Relaxed structures: Im-3m Mo(110) on P63/mmc NiAs(10-10)

8 cells of Mo(110) on 3 of NiAs(10-10), with [001] along [1-21-3]; the film is strained by −1.2% and −2.8% in the plane and +1.4% along its normal. The learned potential PET-MAD placed the film on the substrate, for up to three pairs of terminations. DFT then relaxed up to 6 Å on each side of the interface, with the rest of the substrate held and the rest of the film rigid, and the same atoms of each slab alone.

The interface (As24Mo48Ni24), relaxed in r2SCAN+rVV10:
96
Lattice="3.5935 4.9992 0 -7.1869 4.9992 0 0 0 38.4" pbc="T T F"
As -0.001 1.246 7.139
As -3.594 6.245 7.139
As -0.001 6.245 7.139
Ni -1.796 2.457 8.191
Ni -5.393 5.035 8.194
Ni -1.8 5.035 8.194
Ni 1.794 5.035 8.194
Ni -5.39 7.456 8.191
Ni -1.796 7.456 8.191
As -3.595 3.748 8.988
As -0.002 3.747 8.988
As -3.595 8.747 8.988
As -1.797 1.249 10.182
As -5.39 6.249 10.182
As -1.797 6.249 10.182
Ni -3.592 2.506 11.149
Ni 0.001 2.506 11.149
Ni -3.595 4.992 11.149
Ni -0.001 4.992 11.149
Ni -3.592 7.505 11.149
Ni -3.595 9.992 11.149
As -5.39 3.749 12.177
As -1.797 3.749 12.177
As 1.797 3.749 12.177
As 0 1.25 13.214
As -3.594 6.249 13.214
As 0 6.249 13.214
Ni -1.81 2.494 14.244
Ni -5.378 5.004 14.243
Ni -1.793 4.987 14.238
Ni 1.791 4.998 14.237
Ni -5.384 7.499 14.238
Ni -1.802 7.51 14.239
As -0.004 3.663 15.242
As -3.59 8.835 15.243
As -3.594 3.749 15.335
As -1.75 1.237 16.311
As -1.798 6.247 16.276
As -5.438 6.257 16.311
Ni 0.043 5.009 17.138
Ni -3.639 7.487 17.135
Ni -3.435 2.48 17.422
Ni -3.754 5.016 17.427
Ni -0.114 2.476 17.453
Ni -7.072 5.02 17.464
As 1.795 3.747 18.227
As -1.753 4.027 18.189
As -1.841 8.464 18.189
Mo 0.006 5.004 20.072
Mo -3.604 7.482 20.07
Mo -1.814 2.439 20.164
Mo 0.866 2.446 20.2
Mo -5.378 5.05 20.165
Mo -2.75 5.046 20.235
Mo 2.722 5.041 20.203
Mo -0.849 7.44 20.235
Mo -0.003 1.244 22.435
Mo -3.596 3.743 22.394
Mo -0.899 3.741 22.375
Mo 1.794 3.743 22.388
Mo -1.8 6.243 22.392
Mo 0.908 6.224 22.409
Mo -4.506 6.262 22.409
Mo -2.699 8.744 22.376
Mo 0 4.992 24.645
Mo -3.599 7.494 24.645
Mo -1.804 2.495 24.656
Mo 0.89 2.496 24.655
Mo -5.389 4.991 24.656
Mo -2.695 4.992 24.652
Mo 2.698 4.991 24.655
Mo -0.904 7.493 24.653
Mo -0.003 1.244 26.905
Mo -3.596 3.743 26.905
Mo -0.901 3.743 26.905
Mo 1.794 3.743 26.905
Mo -4.494 6.243 26.905
Mo -1.799 6.243 26.905
Mo 0.896 6.243 26.905
Mo -2.698 8.742 26.905
Mo -1.799 2.494 29.157
Mo 0.896 2.493 29.157
Mo -5.393 4.993 29.157
Mo -2.698 4.993 29.157
Mo -0.002 4.993 29.157
Mo 2.693 4.993 29.157
Mo -3.596 7.493 29.157
Mo -0.901 7.493 29.157
Mo -0.005 1.245 31.335
Mo -3.598 3.745 31.335
Mo -0.903 3.745 31.335
Mo 1.792 3.745 31.335
Mo -4.497 6.244 31.335
Mo -1.802 6.244 31.335
Mo 0.894 6.244 31.335
Mo -2.7 8.744 31.335

The strained slab of Im-3m Mo(110) alone (Mo48), relaxed in r2SCAN+rVV10:
48
Lattice="3.5935 4.9992 0 -7.1869 4.9992 0 0 0 25.6" pbc="T T F"
Mo -1.8 2.492 7.237
Mo 0.894 2.492 7.238
Mo -5.393 4.991 7.237
Mo -2.699 4.992 7.237
Mo -0.004 4.991 7.237
Mo 2.691 4.992 7.238
Mo -3.597 7.491 7.237
Mo -0.902 7.491 7.237
Mo -0.005 1.242 9.407
Mo -3.598 3.741 9.407
Mo -0.903 3.741 9.407
Mo 1.792 3.741 9.407
Mo -4.497 6.241 9.407
Mo -1.801 6.24 9.407
Mo 0.894 6.241 9.407
Mo -2.7 8.74 9.407
Mo -1.8 2.491 11.669
Mo 0.895 2.492 11.669
Mo -5.394 4.991 11.669
Mo -2.699 4.991 11.669
Mo -0.004 4.991 11.669
Mo 2.692 4.991 11.669
Mo -3.598 7.491 11.669
Mo -0.902 7.491 11.669
Mo -0.004 1.242 13.922
Mo -3.597 3.741 13.922
Mo -0.902 3.741 13.922
Mo 1.793 3.741 13.922
Mo -4.495 6.241 13.922
Mo -1.8 6.241 13.922
Mo 0.895 6.241 13.922
Mo -2.699 8.741 13.922
Mo -1.8 2.492 16.175
Mo 0.895 2.492 16.175
Mo -5.394 4.991 16.175
Mo -2.699 4.991 16.175
Mo -0.003 4.991 16.175
Mo 2.692 4.991 16.175
Mo -3.597 7.491 16.175
Mo -0.902 7.491 16.175
Mo -0.006 1.243 18.352
Mo -3.599 3.743 18.352
Mo -0.904 3.743 18.352
Mo 1.791 3.743 18.352
Mo -4.498 6.242 18.352
Mo -1.802 6.242 18.352
Mo 0.893 6.242 18.352
Mo -2.701 8.742 18.352
